Relaxed crystal structures

ZnSiSb2 (I-42d), relaxed in r2SCAN:
{"group": "I-42d", "cell": {"a": 6.064, "c": 11.947}, "sites": [["Zn", "4a", 0, 0, 0], ["Si", "4b", 0, 0, 0.5], ["Sb", "8d", 0.2546, 0.25, 0.125]]}

NbOsSb (F-43m), relaxed in r2SCAN:
{"group": "F-43m", "cell": {"a": 6.2}, "sites": [["Nb", "4a", 0, 0, 0], ["Os", "4c", 0.25, 0.25, 0.25], ["Sb", "4b", 0.5, 0.5, 0.5]]}

TiTa3CoOs3Sb4 (R3m), relaxed in r2SCAN:
{"group": "R3m", "cell": {"a": 8.647, "c": 10.625}, "sites": [["Ti", "3a", 0, 0, 0.002], ["Ta", "9b", 0.1652, 0.8348, 0.3351], ["Co", "3a", 0, 0, 0.2556], ["Os", "9b", 0.1654, 0.8346, 0.5849], ["Sb", "3a", 0, 0, 0.4949], ["Sb", "9b", 0.8389, 0.1611, 0.1708]]}

Nb2FeOsSb2 (P-4m2), relaxed in r2SCAN:
{"group": "P-4m2", "cell": {"a": 4.28, "c": 6.109}, "sites": [["Fe", "1a", 0, 0, 0], ["Os", "1c", 0.5, 0.5, 0.5], ["Nb", "2g", 0, 0.5, 0.2422], ["Sb", "2g", 0, 0.5, 0.7629]]}

TaNbFeOsSb2 (Pmm2), relaxed in r2SCAN:
{"group": "Pmm2", "cell": {"a": 4.281, "b": 4.273, "c": 6.107}, "sites": [["Fe", "1a", 0, 0, 0], ["Os", "1d", 0.5, 0.5, 0.5017], ["Nb", "1b", 0, 0.5, 0.243], ["Ta", "1c", 0.5, 0, 0.7582], ["Sb", "1b", 0, 0.5, 0.7637], ["Sb", "1c", 0.5, 0, 0.2367]]}
